Relaxed structures: P63/mmc Ti2GaN(0001) on P-3m1 ZrS2(0001)

13 cells of Ti2GaN(0001) on 9 of ZrS2(0001), with [52-70] along [11-20]; the film is strained by +2.2% and +2.2% in the plane and −1.2% along its normal. The learned potential PET-MAD placed the film on the substrate, for up to three pairs of terminations. DFT then relaxed up to 6 Å on each side of the interface, with the rest of the substrate held and the rest of the film rigid, and the same atoms of each slab alone.

The interface (26 Ga, 26 N, 72 S, 52 Ti and 36 Zr atoms), relaxed in r2SCAN+rVV10:
212
Lattice="11.0336 0 0 -5.5168 9.5554 0 0 0 46.08" pbc="T T F"
S 1.838 1.054 6.518
S 5.516 1.054 6.518
S 9.194 1.054 6.518
S -0.001 4.239 6.518
S 3.677 4.239 6.518
S 7.355 4.239 6.518
S -1.84 7.425 6.518
S 1.838 7.425 6.518
S 5.516 7.425 6.518
Zr 1.835 3.173 7.956
Zr 5.513 3.173 7.956
Zr 9.191 3.173 7.956
Zr -0.004 6.358 7.956
Zr 3.674 6.358 7.956
Zr 7.352 6.358 7.956
Zr -1.843 9.543 7.956
Zr 1.835 9.543 7.956
Zr 5.513 9.543 7.956
S 0 2.119 9.39
S 3.678 2.119 9.39
S 7.356 2.119 9.39
S -1.839 5.305 9.39
S 1.839 5.305 9.39
S 5.517 5.305 9.39
S -3.678 8.49 9.39
S 0 8.49 9.39
S 3.678 8.49 9.39
S 1.839 1.062 12.312
S 5.517 1.062 12.312
S 9.195 1.062 12.312
S 0 4.247 12.312
S 3.678 4.247 12.312
S 7.356 4.247 12.312
S -1.839 7.432 12.312
S 1.839 7.432 12.312
S 5.517 7.432 12.312
Zr 0 0 13.753
Zr 3.678 0 13.753
Zr 7.356 0 13.753
Zr -1.839 3.185 13.753
Zr 1.839 3.185 13.753
Zr 5.517 3.185 13.753
Zr -3.678 6.37 13.753
Zr 0 6.37 13.753
Zr 3.678 6.37 13.753
S 0 2.123 15.193
S 3.678 2.123 15.193
S 7.356 2.123 15.193
S -1.839 5.309 15.193
S 1.839 5.309 15.193
S 5.517 5.309 15.193
S -3.678 8.494 15.193
S 0 8.494 15.193
S 3.678 8.494 15.193
S 1.839 1.062 18.168
S 5.517 1.062 18.168
S 9.195 1.062 18.168
S 0 4.247 18.168
S 3.678 4.247 18.168
S 7.356 4.247 18.168
S -1.839 7.432 18.168
S 1.839 7.432 18.168
S 5.517 7.432 18.168
Zr 0 0 19.609
Zr 3.678 0 19.609
Zr 7.356 0 19.609
Zr -1.839 3.185 19.609
Zr 1.839 3.185 19.609
Zr 5.517 3.185 19.609
Zr -3.678 6.37 19.609
Zr 0 6.37 19.609
Zr 3.678 6.37 19.609
S 0 2.123 21.05
S 3.678 2.123 21.05
S 7.356 2.123 21.05
S -1.839 5.309 21.05
S 1.839 5.309 21.05
S 5.517 5.309 21.05
S -3.678 8.494 21.05
S 0 8.494 21.05
S 3.678 8.494 21.05
S 5.52 7.445 23.702
S 5.521 0.994 23.914
S 7.485 4.299 24.028
S 1.877 1.102 24.13
S 9.101 1.349 24.077
S 3.514 4.059 24.053
S -1.54 7.427 24.099
S 1.811 7.462 24.108
S 0.04 4.261 24.465
Zr 5.546 3.153 25.106
Zr 3.76 6.29 25.076
Zr -3.617 6.562 25.109
Zr 5.381 9.547 25.081
Zr 7.413 0.127 25.438
Zr -1.782 9.485 25.494
Zr -1.893 3.541 25.922
Zr 0.307 6.309 25.913
Zr 1.587 2.92 25.957
S 3.856 2.021 26.887
S 7.054 2.295 26.9
S 5.758 5.508 26.853
S 3.738 8.193 26.861
S -3.97 8.626 26.86
S -0.508 1.65 26.984
S 2.485 5.134 26.969
S -2.013 5.989 26.986
S 0.232 8.692 26.97
Ti 5.504 1.059 28.591
Ti 4.163 6.235 28.628
Ti -3.81 6.895 28.632
Ti 5.13 9.209 28.647
Ti 2.607 0.381 28.654
Ti 8.529 1.858 28.706
Ti 6.353 3.948 28.69
Ti -0.859 7.621 28.727
Ti 2.056 8.483 28.671
Ti 3.291 3.322 28.762
Ti 0.439 2.585 28.874
Ti -1.69 4.702 28.878
Ti 1.204 5.495 28.874
N 8.908 0.102 29.8
N 0.882 0.835 29.844
N 4.651 4.513 29.8
N 7.599 5.2 29.84
N 2.507 6.757 29.84
N 5.506 7.448 29.759
N -2.565 8.18 29.801
N 3.828 1.574 29.867
N 6.774 2.279 29.871
N -0.462 5.981 29.95
N 0.391 8.936 29.891
N -1.282 3.013 29.95
N 1.686 3.795 29.965
Ti 5.908 5.753 30.905
Ti 3.829 7.946 30.91
Ti -4.261 8.655 30.912
Ti 7.209 0.596 30.953
Ti 10.172 1.285 30.986
Ti 2.129 2.029 30.997
Ti 5.074 2.8 30.951
Ti 8.016 3.519 30.999
Ti 2.988 5.028 30.987
Ti -2.176 6.483 30.987
Ti 0.847 7.236 30.994
Ti -1.294 9.403 30.955
Ti -0.016 4.264 31.061
Ga 2.533 0.343 33.106
Ga 5.504 1.078 33.106
Ga 8.475 1.813 33.106
Ga 0.411 2.548 33.106
Ga 3.382 3.283 33.106
Ga 6.353 4.018 33.106
Ga -1.71 4.753 33.106
Ga 1.26 5.488 33.106
Ga 4.231 6.223 33.106
Ga -3.832 6.958 33.106
Ga -0.862 7.694 33.106
Ga 2.109 8.429 33.106
Ga 5.08 9.164 33.106
Ti 7.2 0.581 35.225
Ti 10.171 1.316 35.225
Ti 2.107 2.051 35.225
Ti 5.078 2.787 35.225
Ti 8.049 3.522 35.225
Ti -0.014 4.256 35.225
Ti 2.956 4.992 35.225
Ti 5.927 5.727 35.225
Ti -2.136 6.462 35.225
Ti 0.834 7.197 35.225
Ti 3.805 7.932 35.225
Ti -4.258 8.667 35.225
Ti -1.287 9.402 35.225
N 8.898 0.092 36.351
N 0.835 0.827 36.351
N 3.806 1.562 36.351
N 6.776 2.297 36.351
N -1.287 3.032 36.351
N 1.684 3.767 36.351
N 4.655 4.502 36.351
N 7.625 5.237 36.351
N -0.438 5.972 36.351
N 2.533 6.707 36.351
N 5.503 7.442 36.351
N -2.56 8.177 36.351
N 0.411 8.912 36.351
Ti 2.535 0.337 37.48
Ti 5.506 1.072 37.48
Ti 8.476 1.807 37.48
Ti 0.413 2.542 37.48
Ti 3.384 3.277 37.48
Ti 6.354 4.012 37.48
Ti -1.709 4.747 37.48
Ti 1.262 5.482 37.48
Ti 4.233 6.217 37.48
Ti -3.831 6.952 37.48
Ti -0.86 7.687 37.48
Ti 2.111 8.422 37.48
Ti 5.081 9.157 37.48
Ga 7.208 0.583 39.615
Ga 10.179 1.318 39.615
Ga 2.116 2.054 39.615
Ga 5.087 2.788 39.615
Ga 8.057 3.523 39.615
Ga -0.006 4.259 39.615
Ga 2.965 4.994 39.615
Ga 5.935 5.729 39.615
Ga -2.128 6.464 39.615
Ga 0.843 7.199 39.615
Ga 3.813 7.934 39.615
Ga -4.25 8.669 39.615
Ga -1.279 9.404 39.615

The strained slab of P63/mmc Ti2GaN(0001) alone (26 Ga, 26 N and 52 Ti atoms), relaxed in r2SCAN+rVV10:
104
Lattice="11.0336 0 0 -5.5168 9.5554 0 0 0 24" pbc="T T F"
Ti 2.543 0.354 6.55
Ti 5.514 1.089 6.55
Ti 8.485 1.824 6.549
Ti 0.422 2.559 6.549
Ti 3.392 3.294 6.549
Ti 6.363 4.029 6.55
Ti -1.7 4.764 6.549
Ti 1.27 5.499 6.55
Ti 4.241 6.234 6.549
Ti -3.822 6.969 6.55
Ti -0.852 7.704 6.55
Ti 2.119 8.439 6.55
Ti 5.089 9.174 6.55
N 3.817 1.577 7.65
N -1.275 3.047 7.65
N 8.91 0.107 7.65
N 0.847 0.842 7.65
N 6.788 2.312 7.65
N 1.696 3.782 7.65
N 4.666 4.517 7.65
N 7.637 5.252 7.65
N -0.426 5.987 7.65
N 2.544 6.722 7.65
N 5.515 7.457 7.65
N -2.548 8.192 7.65
N 0.422 8.928 7.65
Ti 7.211 0.596 8.78
Ti 10.182 1.331 8.78
Ti 2.119 2.066 8.78
Ti 5.089 2.801 8.78
Ti 8.06 3.536 8.78
Ti -0.003 4.271 8.78
Ti 2.967 5.006 8.78
Ti 5.938 5.741 8.78
Ti -2.125 6.476 8.78
Ti 0.846 7.211 8.78
Ti 3.816 7.946 8.78
Ti -4.247 8.681 8.78
Ti -1.276 9.416 8.78
Ga 2.544 0.351 10.915
Ga 5.515 1.086 10.915
Ga 8.486 1.821 10.915
Ga 0.422 2.556 10.915
Ga 3.393 3.291 10.915
Ga 6.364 4.026 10.915
Ga -1.699 4.761 10.915
Ga 1.271 5.496 10.915
Ga 4.242 6.231 10.915
Ga -3.821 6.966 10.915
Ga -0.851 7.701 10.915
Ga 2.12 8.436 10.915
Ga 5.091 9.171 10.915
Ti 7.211 0.589 13.034
Ti 10.182 1.324 13.034
Ti 2.119 2.059 13.034
Ti 5.089 2.794 13.034
Ti 8.06 3.529 13.034
Ti -0.003 4.264 13.034
Ti 2.967 4.999 13.034
Ti 5.938 5.734 13.034
Ti -2.125 6.469 13.034
Ti 0.845 7.204 13.034
Ti 3.816 7.939 13.034
Ti -4.247 8.674 13.034
Ti -1.276 9.409 13.034
N 8.909 0.1 14.16
N 0.846 0.835 14.16
N 3.817 1.569 14.16
N 6.787 2.305 14.16
N -1.276 3.04 14.16
N 1.695 3.775 14.16
N 4.665 4.51 14.16
N 7.636 5.245 14.16
N -0.427 5.98 14.16
N 2.544 6.715 14.16
N 5.514 7.45 14.16
N -2.549 8.185 14.16
N 0.422 8.92 14.16
Ti 2.546 0.344 15.289
Ti 5.517 1.08 15.289
Ti 8.487 1.815 15.289
Ti 0.424 2.55 15.289
Ti 3.395 3.285 15.289
Ti 6.365 4.02 15.289
Ti -1.698 4.755 15.289
Ti 1.273 5.49 15.289
Ti 4.244 6.225 15.289
Ti -3.82 6.96 15.289
Ti -0.849 7.695 15.289
Ti 2.122 8.43 15.289
Ti 5.092 9.165 15.289
Ga 7.22 0.591 17.425
Ga 10.19 1.326 17.425
Ga 2.127 2.061 17.425
Ga 5.098 2.796 17.425
Ga 8.068 3.531 17.425
Ga 0.005 4.266 17.425
Ga 2.976 5.001 17.425
Ga 5.946 5.736 17.425
Ga -2.117 6.471 17.425
Ga 0.854 7.206 17.425
Ga 3.825 7.941 17.425
Ga -4.239 8.677 17.425
Ga -1.268 9.412 17.425
